Relaxed point defects in Zn2SnSiAs4 (I-4)

Each is one defect in a periodic cell, named by the atoms that it adds and removes. Nearby atoms may have rearranged, and its site needn't be the most stable one. Unless it was free, the lattice is the bulk crystal's, which may come from another functional.

V in place of one Sn atom (As24Si6Sn5VZn12, charge -1, atomic moments summing to 1.8 μB), relaxed in r2SCAN:
48
Lattice="2.8663 -8.599 -5.6779 2.8663 8.599 -5.6779 8.599 -2.8663 5.6779" pbc="T T T"
Zn 5.737 -0.002 -11.347
Zn 5.712 -2.827 -8.476
Zn 5.762 2.823 -8.484
As 7.287 -4.252 -7.178
As 9.924 -1.451 -7.198
As 4.179 4.256 -7.194
As 4.251 -1.351 -7.106
As 7.214 1.345 -7.113
Sn 5.735 -5.726 -5.686
Zn 2.925 -2.856 -5.693
Zn 8.588 -2.818 -5.652
V 5.735 -0.002 -5.66
Zn 2.874 2.835 -5.656
Zn 8.542 2.834 -5.693
As 7.19 -7.287 -4.184
As 4.273 -4.213 -4.155
As 10.002 -4.171 -4.169
As 7.081 -1.506 -4.241
As 12.92 -1.547 -4.172
As 4.368 1.502 -4.245
As 10.005 1.543 -4.183
As 7.18 4.184 -4.17
As 4.283 7.274 -4.172
Zn 8.594 -5.737 -2.85
Zn 2.902 0.027 -2.884
Zn 8.573 -0.047 -2.897
Si 5.722 -8.577 -2.827
Si 5.749 -2.869 -2.844
Si 11.477 -2.879 -2.817
Si 5.705 2.864 -2.843
As 10.172 -7.126 -1.516
As 7.031 -4.353 -1.505
As 4.418 -1.411 -1.517
As 10.135 -1.407 -1.519
As 1.328 1.396 -1.521
As 7.059 1.401 -1.529
As 10.152 4.321 -1.51
Sn 8.61 -8.591 -0.011
Sn 2.862 -2.869 -0.013
Sn 8.602 -2.89 -0.013
Zn 5.743 -0.003 -0.009
Sn 8.586 2.866 -0.003
As 10.07 -4.427 1.499
As 7.156 -1.327 1.498
As 10.073 1.333 1.515
Si 8.602 -5.739 2.836
Zn 5.732 -2.874 2.832
Si 8.613 0 2.838

V in place of one Sn atom (As24Si6Sn5VZn12, charge -3, atomic moments summing to 2.9 μB), loosely relaxed in r2SCAN:
48
Lattice="2.8663 -8.599 -5.6779 2.8663 8.599 -5.6779 8.599 -2.8663 5.6779" pbc="T T T"
Zn 5.731 0 -11.346
Zn 5.679 -2.837 -8.501
Zn 5.79 2.815 -8.481
As 7.263 -4.215 -7.172
As 4.23 -1.403 -7.158
As 9.892 -1.442 -7.209
As 4.187 4.246 -7.179
As 7.211 1.357 -7.11
Sn 5.719 -5.705 -5.691
Zn 2.917 -2.82 -5.692
V 5.708 -0.05 -5.691
Zn 8.541 2.798 -5.682
Zn 8.514 -2.751 -5.627
Zn 2.931 2.785 -5.625
As 7.197 -7.285 -4.219
As 9.977 -4.137 -4.213
As 12.919 -1.543 -4.182
As 7.088 -1.43 -4.169
As 4.412 1.464 -4.221
As 10.002 1.536 -4.155
As 7.176 4.158 -4.159
As 4.286 7.281 -4.172
As 4.271 -4.181 -4.148
Zn 8.594 -5.715 -2.878
Zn 2.922 0.046 -2.874
Si 5.709 -8.531 -2.83
Si 5.799 -2.867 -2.845
Si 11.501 -2.915 -2.844
Zn 8.611 -0.068 -2.838
Si 5.666 2.861 -2.823
Si 11.477 2.85 -2.828
Zn 8.579 5.724 -2.843
As 10.17 -7.085 -1.54
As 7.026 -4.399 -1.495
As 4.433 -1.432 -1.53
As 10.212 -1.424 -1.527
As 1.31 1.397 -1.528
As 7.068 1.415 -1.536
As 10.146 4.316 -1.505
Sn 8.607 -8.578 -0.028
Sn 2.876 -2.869 -0.002
Sn 8.617 -2.898 -0.04
Zn 5.76 -0.012 -0.03
Sn 8.574 2.862 0.014
As 10.065 -4.42 1.527
As 7.152 -1.335 1.501
As 10.064 1.294 1.487
Si 8.587 0.007 2.844

V in place of one Sn atom (As24Si6Sn5VZn12, charge -2, atomic moments summing to 2.4 μB), relaxed in r2SCAN:
48
Lattice="2.8663 -8.599 -5.6779 2.8663 8.599 -5.6779 8.599 -2.8663 5.6779" pbc="T T T"
Zn 5.727 -0.002 -11.337
Zn 5.674 -2.804 -8.465
As 7.273 -4.245 -7.19
As 9.904 -1.451 -7.204
As 7.252 1.416 -7.218
As 4.173 4.245 -7.179
As 4.263 -1.322 -7.082
Sn 5.73 -5.711 -5.685
Zn 2.925 -2.81 -5.711
V 5.842 0.039 -5.697
Zn 8.54 2.806 -5.678
Sn 5.731 5.722 -5.682
Zn 8.55 -2.805 -5.64
Zn 2.907 2.801 -5.613
As 7.218 -7.286 -4.221
As 4.271 -4.175 -4.172
As 9.999 -4.153 -4.18
As 7.06 -1.513 -4.2
As 12.902 -1.545 -4.175
As 4.372 1.436 -4.228
As 9.999 1.522 -4.162
As 7.173 4.166 -4.158
As 4.285 7.273 -4.168
Si 5.738 -8.553 -2.857
Zn 8.601 -5.731 -2.857
Zn 8.573 -0.078 -2.881
Zn 2.893 0.036 -2.862
Si 5.66 2.848 -2.854
Zn 2.888 -5.747 -2.849
Si 5.773 -2.89 -2.821
Si 11.489 -2.894 -2.805
Si 11.466 2.846 -2.831
Zn 8.59 5.723 -2.842
As 10.168 -7.113 -1.519
As 7.037 -4.398 -1.48
As 4.419 -1.431 -1.524
As 10.157 -1.408 -1.506
As 1.306 1.406 -1.508
As 7.061 1.416 -1.546
As 10.146 4.312 -1.501
Sn 8.6 -8.59 -0.023
Sn 8.61 -2.903 -0.017
Zn 5.761 -0.012 -0.04
Sn 8.576 2.86 0.011
As 10.065 -4.431 1.519
As 7.153 -1.332 1.492
As 10.071 1.324 1.514
Si 8.599 0.004 2.841

V in place of one Sn atom (As24Si6Sn5VZn12, atomic moments summing to 1 μB), relaxed in r2SCAN:
48
Lattice="2.8663 -8.599 -5.6779 2.8663 8.599 -5.6779 8.599 -2.8663 5.6779" pbc="T T T"
Zn 5.735 -2.841 -8.476
Si 8.594 -0.007 -8.508
Zn 5.731 2.825 -8.492
As 7.294 -4.257 -7.17
As 9.947 -1.446 -7.195
As 4.173 4.254 -7.193
As 4.286 -1.313 -7.093
As 7.176 1.306 -7.113
Zn 2.878 -8.595 -5.674
Sn 5.743 -5.739 -5.686
Zn 2.938 -2.865 -5.676
Zn 8.611 -2.808 -5.672
V 5.741 0.001 -5.655
Zn 2.865 2.825 -5.671
Zn 8.515 2.842 -5.678
Sn 5.718 5.73 -5.692
As 4.401 1.477 -4.251
As 7.184 -7.291 -4.169
As 4.27 -4.232 -4.153
As 9.999 -4.174 -4.163
As 7.056 -1.492 -4.249
As 12.917 -1.55 -4.177
As 10.004 1.548 -4.192
As 7.179 4.203 -4.164
As 4.273 7.272 -4.172
Zn 2.893 0.002 -2.882
Zn 8.575 -0.016 -2.891
Zn 8.59 -5.74 -2.848
Si 5.724 -2.877 -2.843
Si 11.468 -2.861 -2.819
Si 5.725 2.872 -2.84
As 10.191 -7.11 -1.525
As 7.009 -4.367 -1.514
As 4.414 -1.41 -1.51
As 10.112 -1.411 -1.517
As 1.34 1.394 -1.529
As 7.056 1.402 -1.517
As 10.156 4.332 -1.513
Sn 8.626 -8.572 -0.014
Sn 8.578 -2.9 -0.013
Zn 5.735 -0.002 0.001
Sn 8.602 2.869 -0.006
As 10.065 -4.43 1.489
As 7.16 -1.316 1.496
As 10.086 1.332 1.521
Si 8.598 -5.737 2.832
Zn 5.749 -2.863 2.827
Si 8.622 0.001 2.837

V in place of one Sn atom (As24Si6Sn5VZn12, charge +1), relaxed in HSE06:
48
Lattice="2.8663 -8.599 -5.6779 2.8663 8.599 -5.6779 8.599 -2.8663 5.6779" pbc="T T T"
Zn 5.76 -2.849 -8.47
Si 8.593 -0.03 -8.499
Zn 5.698 2.837 -8.475
As 7.296 -4.299 -7.172
As 9.952 -1.435 -7.183
As 4.163 4.282 -7.179
As 4.287 -1.278 -7.053
As 7.147 1.254 -7.058
Sn 5.741 -5.75 -5.674
Zn 2.92 -2.891 -5.663
Zn 8.63 -2.836 -5.688
Zn 8.524 2.863 -5.683
V 5.725 -0.01 -5.645
As 7.034 -1.478 -4.286
As 4.434 1.475 -4.294
As 7.163 -7.302 -4.15
As 12.928 -1.552 -4.184
As 10.013 1.561 -4.199
As 7.174 4.217 -4.172
As 4.278 7.277 -4.162
As 4.274 -4.247 -4.141
As 10.016 -4.181 -4.141
Si 5.703 -2.871 -2.852
Zn 2.88 -0.019 -2.894
Zn 8.581 0.017 -2.894
Si 5.756 2.87 -2.852
Zn 8.589 -5.746 -2.842
Si 11.477 -2.842 -2.837
As 10.191 -7.136 -1.535
As 7.011 -4.332 -1.532
As 4.412 -1.409 -1.517
As 10.104 -1.437 -1.534
As 1.352 1.406 -1.542
As 7.056 1.415 -1.511
As 10.159 4.31 -1.518
Sn 8.632 -8.564 -0.002
Sn 2.85 -2.855 -0.009
Sn 8.569 -2.886 -0.007
Zn 0.025 -0.002 -0.015
Zn 5.737 -0.008 0.009
Zn 11.439 -0.029 -0.013
Sn 8.606 2.879 -0.002
As 10.052 -4.428 1.471
As 7.167 -1.315 1.508
As 10.08 1.349 1.53
Si 8.603 -5.731 2.821
Zn 5.757 -2.861 2.834
Si 8.632 0 2.828

V in place of one Sn atom (As24Si6Sn5VZn12, atomic moments summing to 1.1 μB), relaxed in HSE06:
48
Lattice="2.8663 -8.599 -5.6779 2.8663 8.599 -5.6779 8.599 -2.8663 5.6779" pbc="T T T"
Zn 5.735 -2.836 -8.471
Si 8.598 -0.002 -8.514
Zn 5.725 2.828 -8.488
As 7.292 -4.28 -7.173
As 9.938 -1.429 -7.19
As 4.17 4.268 -7.184
As 4.285 -1.291 -7.101
As 7.171 1.283 -7.126
Sn 5.74 -5.731 -5.674
Zn 2.937 -2.862 -5.685
Zn 8.6 -2.811 -5.671
Zn 2.865 2.814 -5.674
Zn 8.517 2.832 -5.689
Sn 5.719 5.733 -5.684
V 5.737 0.004 -5.65
As 7.182 -7.296 -4.177
As 10.007 -4.17 -4.159
As 7.04 -1.485 -4.24
As 12.912 -1.549 -4.185
As 4.413 1.478 -4.238
As 10.009 1.551 -4.187
As 7.175 4.198 -4.17
As 4.287 7.273 -4.165
As 4.272 -4.225 -4.147
Zn 2.887 0.002 -2.885
Zn 8.576 -0.016 -2.887
Zn 8.587 -5.737 -2.849
Si 5.726 -2.879 -2.845
Si 11.477 -2.861 -2.833
Si 5.732 2.873 -2.844
As 10.185 -7.13 -1.531
As 7.015 -4.345 -1.507
As 4.412 -1.429 -1.518
As 10.116 -1.439 -1.525
As 1.341 1.412 -1.527
As 7.06 1.422 -1.52
As 10.156 4.306 -1.517
Sn 8.623 -8.566 -0.007
Sn 8.581 -2.89 -0.002
Zn 0.016 -0.003 -0.002
Zn 5.743 -0.009 -0.008
Sn 8.599 2.873 0.005
As 10.056 -4.431 1.486
As 7.167 -1.318 1.509
As 10.082 1.337 1.519
Si 8.604 -5.741 2.828
Zn 5.742 -2.864 2.835
Si 8.628 0.003 2.831

V in place of one Sn atom (As24Si6Sn5VZn12, charge -1, atomic moments summing to 1.9 μB), loosely relaxed in HSE06:
48
Lattice="2.8663 -8.599 -5.6779 2.8663 8.599 -5.6779 8.599 -2.8663 5.6779" pbc="T T T"
Zn 5.74 -0.005 -11.347
Zn 5.702 -2.825 -8.472
Zn 5.76 2.82 -8.483
As 7.282 -4.267 -7.181
As 9.92 -1.437 -7.199
As 4.182 4.271 -7.19
As 4.245 -1.337 -7.111
As 7.219 1.328 -7.127
Sn 5.737 -5.719 -5.675
Zn 2.921 -2.854 -5.703
Zn 8.577 -2.816 -5.657
V 5.734 0.003 -5.657
Zn 2.883 2.826 -5.655
Zn 8.545 2.823 -5.699
Sn 5.727 5.734 -5.677
As 7.191 -7.29 -4.191
As 10.005 -4.166 -4.178
As 12.905 -1.553 -4.17
As 7.075 -1.5 -4.233
As 4.378 1.501 -4.232
As 10.014 1.542 -4.174
As 7.174 4.178 -4.169
As 4.292 7.276 -4.156
As 4.275 -4.202 -4.147
Zn 8.59 -5.729 -2.851
Si 5.765 -2.873 -2.852
Zn 2.901 0.026 -2.885
Zn 8.572 -0.044 -2.887
Si 5.73 -8.571 -2.832
Si 11.479 -2.893 -2.825
Si 5.697 2.868 -2.849
As 10.159 -7.146 -1.519
As 7.032 -4.336 -1.493
As 4.419 -1.441 -1.529
As 10.148 -1.427 -1.526
As 1.329 1.413 -1.518
As 7.055 1.428 -1.534
As 10.151 4.301 -1.513
Sn 8.607 -8.591 -0.003
Sn 8.605 -2.876 -0.011
Zn 5.747 -0.01 -0.022
Sn 8.589 2.865 0.011
As 10.058 -4.426 1.495
As 7.167 -1.322 1.504
As 10.066 1.328 1.51
Si 8.608 -5.741 2.832
Zn 5.731 -2.871 2.831
Si 8.616 0.005 2.837

V in place of one Sn atom (As24Si6Sn5VZn12, charge -2, atomic moments summing to 2.5 μB), relaxed in HSE06:
48
Lattice="2.8663 -8.599 -5.6779 2.8663 8.599 -5.6779 8.599 -2.8663 5.6779" pbc="T T T"
Zn 5.73 -0.007 -11.333
Zn 5.657 -2.801 -8.457
As 7.27 -4.249 -7.187
As 9.895 -1.431 -7.211
As 7.269 1.426 -7.249
As 4.178 4.257 -7.183
As 4.247 -1.309 -7.091
Sn 5.73 -5.707 -5.681
Zn 2.918 -2.81 -5.728
V 5.857 0.048 -5.699
Zn 8.547 2.8 -5.68
Sn 5.727 5.729 -5.675
Zn 8.542 -2.798 -5.635
Zn 2.914 2.793 -5.613
As 7.221 -7.287 -4.235
As 4.283 -4.159 -4.179
As 10.001 -4.156 -4.187
As 7.052 -1.526 -4.179
As 12.891 -1.547 -4.171
As 4.382 1.451 -4.212
As 7.15 4.156 -4.162
As 4.297 7.275 -4.151
As 10.004 1.514 -4.149
Si 5.745 -8.535 -2.868
Zn 2.894 -5.736 -2.866
Zn 8.596 -5.729 -2.856
Zn 8.568 -0.095 -2.87
Zn 2.899 0.043 -2.862
Si 5.781 -2.9 -2.821
Si 11.487 -2.91 -2.817
Si 5.654 2.85 -2.844
Si 11.468 2.846 -2.835
Zn 8.577 5.721 -2.846
As 10.152 -7.149 -1.516
As 7.045 -4.371 -1.461
As 4.42 -1.457 -1.527
As 10.17 -1.435 -1.509
As 1.306 1.417 -1.503
As 7.062 1.427 -1.55
As 10.144 4.298 -1.508
Sn 8.59 -8.599 -0.01
Sn 8.619 -2.885 -0.007
Zn 5.768 -0.021 -0.047
Sn 8.574 2.861 0.013
As 10.057 -4.427 1.52
As 7.165 -1.335 1.505
As 10.06 1.322 1.504
Si 8.607 0.005 2.838

V in place of one Sn atom (As24Si6Sn5VZn12, charge -3, atomic moments summing to 2.9 μB), relaxed in HSE06:
48
Lattice="2.8663 -8.599 -5.6779 2.8663 8.599 -5.6779 8.599 -2.8663 5.6779" pbc="T T T"
Zn 5.739 -0.001 -11.348
Zn 5.685 -2.863 -8.535
Zn 5.805 2.8 -8.475
As 7.268 -4.23 -7.169
As 4.193 -1.436 -7.238
As 9.906 -1.424 -7.194
As 4.198 4.262 -7.178
As 7.207 1.323 -7.095
Sn 5.719 -5.719 -5.696
Zn 2.911 -2.813 -5.699
V 5.626 -0.08 -5.695
Zn 8.541 2.797 -5.693
Zn 8.514 -2.753 -5.624
Zn 2.946 2.791 -5.619
As 7.173 -7.289 -4.206
As 4.287 -4.181 -4.162
As 9.978 -4.141 -4.22
As 12.907 -1.554 -4.183
As 7.089 -1.437 -4.165
As 4.427 1.515 -4.182
As 7.167 4.169 -4.159
As 4.309 7.28 -4.168
As 10.012 1.552 -4.146
Zn 8.59 -5.714 -2.88
Si 5.798 -2.863 -2.854
Si 11.484 -2.916 -2.86
Zn 2.942 0.057 -2.873
Si 5.714 -8.535 -2.81
Zn 8.608 -0.069 -2.834
Si 5.681 2.885 -2.808
Zn 8.579 5.735 -2.845
As 10.156 -7.097 -1.542
As 7.019 -4.38 -1.507
As 4.448 -1.438 -1.538
As 10.223 -1.434 -1.521
As 1.312 1.405 -1.533
As 7.063 1.439 -1.521
As 10.151 4.307 -1.51
Sn 8.612 -8.57 -0.011
Sn 2.888 -2.858 -0.009
Sn 8.626 -2.905 -0.041
Zn 5.755 -0.009 -0.013
Sn 8.583 2.87 0.018
As 10.066 -4.416 1.538
As 7.17 -1.341 1.503
As 10.034 1.277 1.478
Si 8.62 -5.738 2.855
Si 8.574 0.006 2.852

W in place of one Sn atom (As24Si6Sn5WZn12, charge +2), loosely relaxed in r2SCAN:
48
Lattice="2.8663 -8.599 -5.6779 2.8663 8.599 -5.6779 8.599 -2.8663 5.6779" pbc="T T T"
Zn 5.785 -2.873 -8.497
Si 8.617 -0.056 -8.525
Zn 5.673 2.842 -8.494
As 7.298 -4.278 -7.159
As 9.958 -1.453 -7.182
As 4.166 4.273 -7.176
As 4.245 -1.333 -7.077
As 7.151 1.273 -7.036
Sn 5.748 -5.762 -5.685
Zn 8.647 -2.843 -5.694
W 5.698 -0.031 -5.652
Zn 8.536 2.892 -5.656
Zn 2.895 -2.925 -5.638
As 7.079 -1.479 -4.271
As 4.432 1.516 -4.301
As 9.998 -4.188 -4.152
As 12.928 -1.564 -4.187
As 10.012 1.566 -4.207
As 7.181 4.238 -4.164
As 4.258 7.284 -4.176
As 7.175 -7.298 -4.145
As 4.263 -4.271 -4.142
Si 11.44 -2.829 -2.85
Zn 2.87 -0.032 -2.892
Zn 8.606 0.05 -2.87
Zn 8.598 -5.752 -2.842
Si 5.69 -2.892 -2.845
Si 5.778 2.893 -2.819
As 1.361 1.391 -1.552
As 10.194 -7.122 -1.536
As 7.005 -4.359 -1.542
As 4.423 -1.383 -1.519
As 10.095 -1.411 -1.521
As 7.064 1.404 -1.494
As 10.158 4.341 -1.505
Sn 8.638 -8.566 -0.012
Sn 8.56 -2.903 -0.017
Sn 2.85 -2.844 -0.021
Zn 0.028 0.014 -0.021
Zn 5.74 -0.008 0.008
Zn 11.414 -0.002 -0.023
Sn 8.62 2.877 0.001
As 10.055 -4.433 1.475
As 7.157 -1.313 1.497
As 10.084 1.339 1.54
Si 8.594 -5.726 2.832
Zn 5.779 -2.854 2.829
Si 8.626 -0.008 2.835

W in place of one Sn atom (As24Si6Sn5WZn12, atomic moments summing to 1.7 μB), loosely relaxed in r2SCAN:
48
Lattice="2.8663 -8.599 -5.6779 2.8663 8.599 -5.6779 8.599 -2.8663 5.6779" pbc="T T T"
Zn 5.738 -2.846 -8.483
Si 8.598 -0.009 -8.517
Zn 5.721 2.831 -8.495
As 7.289 -4.266 -7.175
As 9.944 -1.448 -7.201
As 4.174 4.261 -7.195
As 4.249 -1.355 -7.094
As 7.204 1.346 -7.107
Sn 5.739 -5.739 -5.684
Zn 2.911 -2.877 -5.66
Zn 8.62 -2.829 -5.689
W 5.734 -0.005 -5.659
Zn 8.545 2.855 -5.677
Sn 5.719 5.726 -5.684
As 4.363 1.502 -4.252
As 7.187 -7.288 -4.17
As 9.997 -4.172 -4.165
As 12.919 -1.551 -4.183
As 7.095 -1.51 -4.25
As 10.013 1.553 -4.195
As 7.185 4.194 -4.165
As 4.269 7.273 -4.172
As 4.271 -4.231 -4.148
Zn 2.891 -0.005 -2.877
Zn 8.588 0 -2.892
Zn 8.594 -5.74 -2.845
Si 5.724 -2.878 -2.833
Si 11.461 -2.855 -2.832
Si 5.734 2.87 -2.833
Si 11.463 2.865 -2.841
As 10.183 -7.117 -1.522
As 7.027 -4.354 -1.513
As 4.412 -1.412 -1.507
As 10.118 -1.403 -1.524
As 1.34 1.392 -1.53
As 7.058 1.398 -1.513
As 10.151 4.327 -1.511
Sn 8.621 -8.578 -0.017
Sn 8.59 -2.89 -0.013
Zn 0.009 0.001 -0.002
Zn 5.735 -0.007 0.002
Zn 11.453 -0.015 -0.001
Sn 8.598 2.869 0.001
As 10.06 -4.427 1.496
As 7.16 -1.32 1.498
As 10.078 1.334 1.524
Zn 5.748 -2.868 2.828
Si 8.619 -0.001 2.84

W in place of one Sn atom (As24Si6Sn5WZn12, charge -2), loosely relaxed in r2SCAN:
48
Lattice="2.8663 -8.599 -5.6779 2.8663 8.599 -5.6779 8.599 -2.8663 5.6779" pbc="T T T"
Zn 5.718 -2.848 -8.481
Zn 5.732 2.823 -8.498
As 7.285 -4.257 -7.189
As 9.912 -1.433 -7.223
As 4.149 4.238 -7.207
As 4.266 -1.368 -7.102
As 7.159 1.359 -7.089
Sn 5.737 -5.717 -5.686
Zn 2.922 -2.866 -5.674
Zn 8.561 -2.78 -5.686
W 5.71 -0.011 -5.701
Zn 2.867 2.793 -5.668
Zn 8.527 2.823 -5.676
Sn 5.708 5.7 -5.685
Zn 2.867 8.577 -5.676
As 7.057 -1.453 -4.294
As 4.356 1.426 -4.286
As 7.213 -7.29 -4.215
As 9.956 -4.129 -4.21
As 12.905 -1.556 -4.197
As 10 1.524 -4.195
As 4.275 7.258 -4.171
As 4.275 -4.214 -4.141
As 7.165 4.163 -4.148
Si 5.715 -8.552 -2.855
Zn 8.59 -5.714 -2.871
Zn 8.568 -0.057 -2.905
Zn 2.899 0.013 -2.868
Si 5.767 -2.864 -2.833
Si 11.454 -2.894 -2.849
Si 5.677 2.83 -2.844
Si 11.447 2.843 -2.845
Zn 8.588 5.718 -2.843
As 10.172 -7.108 -1.539
As 7.021 -4.38 -1.494
As 4.405 -1.442 -1.509
As 10.127 -1.424 -1.545
As 1.326 1.392 -1.517
As 7.065 1.388 -1.541
As 10.139 4.301 -1.513
Sn 8.612 -8.59 -0.036
Sn 8.603 -2.903 -0.022
Zn 5.755 -0.022 -0.033
Sn 8.57 2.851 0.022
As 10.058 -4.442 1.507
As 7.159 -1.337 1.498
As 10.095 1.303 1.502
Si 8.622 -0.002 2.834

W in place of one Sn atom (As24Si6Sn5WZn12, charge -4), loosely relaxed in r2SCAN:
48
Lattice="2.8663 -8.599 -5.6779 2.8663 8.599 -5.6779 8.599 -2.8663 5.6779" pbc="T T T"
Zn 5.716 2.85 -8.508
Zn 5.689 -2.832 -8.443
As 7.257 -4.263 -7.163
As 9.928 -1.432 -7.21
As 7.194 1.408 -7.152
As 4.137 4.219 -7.157
As 4.255 -1.348 -7.053
W 5.774 0.011 -5.759
Sn 5.694 -5.739 -5.69
Zn 8.536 -2.758 -5.675
Sn 5.718 5.722 -5.686
Zn 2.874 8.586 -5.668
Zn 2.851 2.781 -5.622
Zn 8.504 2.792 -5.613
As 7.219 -7.327 -4.275
As 7.046 -1.411 -4.29
As 4.399 1.393 -4.329
As 4.24 -4.179 -4.179
As 9.941 -4.092 -4.188
As 12.911 -1.544 -4.214
As 10.003 1.538 -4.139
As 7.161 4.182 -4.133
As 4.278 7.261 -4.145
Si 5.753 -8.55 -2.853
Zn 8.582 -5.735 -2.922
Si 5.792 -2.908 -2.854
Zn 8.579 -0.075 -2.884
Zn 2.961 0.011 -2.884
Si 5.649 2.834 -2.85
Si 11.484 -2.871 -2.846
Si 11.474 2.849 -2.803
Zn 8.608 5.729 -2.827
As 10.173 -7.03 -1.582
As 4.441 -1.482 -1.553
As 1.324 1.349 -1.56
As 7.067 1.401 -1.553
As 6.962 -4.525 -1.545
As 10.155 -1.422 -1.545
As 10.149 4.302 -1.488
Sn 8.572 -2.978 -0.083
Zn 5.787 -0.066 -0.066
Sn 8.634 -8.531 -0.039
Zn 11.464 -5.667 -0.003
Sn 8.555 2.861 0.054
As 10.049 -4.43 1.544
As 7.171 -1.351 1.495
As 10.072 1.292 1.551
Si 8.572 -0.02 2.869

W in place of one Sn atom (As24Si6Sn5WZn12, charge -3, atomic moments summing to 0.5 μB), loosely relaxed in r2SCAN:
48
Lattice="2.8663 -8.599 -5.6779 2.8663 8.599 -5.6779 8.599 -2.8663 5.6779" pbc="T T T"
Zn 5.706 -2.833 -8.471
Zn 5.729 2.841 -8.505
As 7.27 -4.261 -7.184
As 9.919 -1.433 -7.218
As 4.141 4.224 -7.18
As 4.262 -1.36 -7.078
As 7.17 1.384 -7.116
Sn 5.719 -5.725 -5.686
Zn 2.895 -2.836 -5.681
Zn 8.55 -2.774 -5.685
W 5.743 -0.006 -5.721
Zn 8.524 2.812 -5.659
Sn 5.715 5.708 -5.686
Zn 2.868 8.581 -5.672
Zn 2.86 2.774 -5.647
As 7.054 -1.443 -4.288
As 4.37 1.397 -4.297
As 7.214 -7.301 -4.235
As 4.261 -4.192 -4.16
As 9.955 -4.111 -4.206
As 12.912 -1.55 -4.203
As 9.999 1.532 -4.174
As 4.281 7.261 -4.164
As 7.165 4.166 -4.144
Zn 8.588 -5.714 -2.894
Si 11.476 -2.886 -2.851
Zn 8.573 -0.063 -2.899
Zn 2.911 0.009 -2.866
Si 5.661 2.828 -2.85
Si 5.73 -8.547 -2.849
Si 5.778 -2.879 -2.837
Si 11.458 2.839 -2.825
Zn 8.596 5.719 -2.836
As 10.169 -7.069 -1.564
As 10.144 -1.425 -1.556
As 7.001 -4.438 -1.516
As 4.42 -1.455 -1.527
As 1.317 1.38 -1.532
As 7.065 1.393 -1.546
As 10.145 4.299 -1.501
Sn 8.624 -8.564 -0.038
Sn 8.594 -2.932 -0.046
Zn 5.765 -0.036 -0.04
Sn 8.567 2.851 0.036
As 10.05 -4.442 1.527
As 7.161 -1.342 1.5
As 10.088 1.294 1.523
Si 8.594 -0.006 2.849

W in place of one Sn atom (As24Si6Sn5WZn12, charge -1, atomic moments summing to 0.8 μB), loosely relaxed in r2SCAN:
48
Lattice="2.8663 -8.599 -5.6779 2.8663 8.599 -5.6779 8.599 -2.8663 5.6779" pbc="T T T"
Zn 5.73 -2.834 -8.479
Zn 5.739 2.821 -8.497
As 7.297 -4.245 -7.175
As 9.94 -1.436 -7.213
As 4.175 4.257 -7.201
As 4.273 -1.352 -7.085
As 7.194 1.353 -7.103
Sn 5.751 -5.723 -5.688
Zn 2.934 -2.874 -5.674
Zn 8.609 -2.799 -5.682
W 5.736 -0.002 -5.671
Zn 8.533 2.837 -5.668
Sn 5.721 5.724 -5.685
As 7.084 -1.485 -4.276
As 4.365 1.474 -4.279
As 7.212 -7.29 -4.204
As 9.986 -4.158 -4.182
As 12.914 -1.547 -4.19
As 10.011 1.539 -4.189
As 7.183 4.194 -4.159
As 4.278 7.274 -4.175
As 4.279 -4.228 -4.146
Zn 8.592 -5.731 -2.858
Zn 2.906 0.002 -2.881
Zn 8.578 -0.035 -2.901
Si 5.736 -8.573 -2.848
Si 5.753 -2.881 -2.835
Si 11.467 -2.874 -2.834
Si 5.705 2.87 -2.843
Si 11.465 2.858 -2.845
As 10.187 -7.11 -1.533
As 7.025 -4.373 -1.494
As 4.421 -1.428 -1.51
As 10.122 -1.411 -1.53
As 1.347 1.399 -1.529
As 7.073 1.413 -1.539
As 10.156 4.325 -1.514
Sn 8.623 -8.577 -0.025
Sn 8.603 -2.901 -0.018
Zn 0.013 0.004 -0.001
Zn 5.764 -0.002 -0.033
Zn 11.463 -0.035 -0.003
Sn 8.593 2.871 0.001
As 10.07 -4.436 1.497
As 7.171 -1.32 1.488
As 10.091 1.333 1.51
Zn 5.747 -2.864 2.826
Si 8.628 0.004 2.832

W in place of one Sn atom (As24Si6Sn5WZn12, charge +1, atomic moments summing to 0.9 μB), loosely relaxed in r2SCAN:
48
Lattice="2.8663 -8.599 -5.6779 2.8663 8.599 -5.6779 8.599 -2.8663 5.6779" pbc="T T T"
Zn 5.775 -2.861 -8.488
Si 8.614 -0.033 -8.516
Zn 5.684 2.837 -8.504
As 7.3 -4.267 -7.158
As 9.961 -1.448 -7.187
As 4.163 4.26 -7.186
As 4.274 -1.326 -7.087
As 7.174 1.309 -7.111
Sn 5.749 -5.754 -5.683
Zn 8.644 -2.827 -5.686
W 5.734 -0.002 -5.657
Zn 8.529 2.874 -5.659
Sn 5.712 5.732 -5.691
Zn 2.915 -2.903 -5.638
As 7.057 -1.503 -4.253
As 4.399 1.498 -4.261
As 7.188 -7.296 -4.162
As 9.998 -4.186 -4.156
As 12.915 -1.559 -4.187
As 10.012 1.558 -4.202
As 7.185 4.223 -4.162
As 4.268 7.278 -4.174
As 4.269 -4.259 -4.146
Zn 2.879 -0.023 -2.875
Zn 8.59 0.027 -2.889
Zn 8.591 -5.747 -2.846
Si 5.696 -2.897 -2.828
Si 11.448 -2.841 -2.834
Si 5.754 2.891 -2.829
As 10.2 -7.108 -1.533
As 7.01 -4.37 -1.522
As 4.413 -1.406 -1.506
As 10.086 -1.415 -1.525
As 1.351 1.394 -1.538
As 7.057 1.4 -1.511
As 10.155 4.342 -1.515
Sn 8.634 -8.562 -0.017
Sn 8.567 -2.904 -0.009
Zn 0.02 0.009 -0.009
Zn 5.736 -0.005 0.004
Zn 11.42 -0.022 -0.021
Sn 8.612 2.874 -0.01
As 10.059 -4.431 1.488
As 7.164 -1.31 1.494
As 10.089 1.341 1.531
Si 8.593 -5.73 2.835
Zn 5.763 -2.849 2.825
Si 8.629 -0.001 2.836
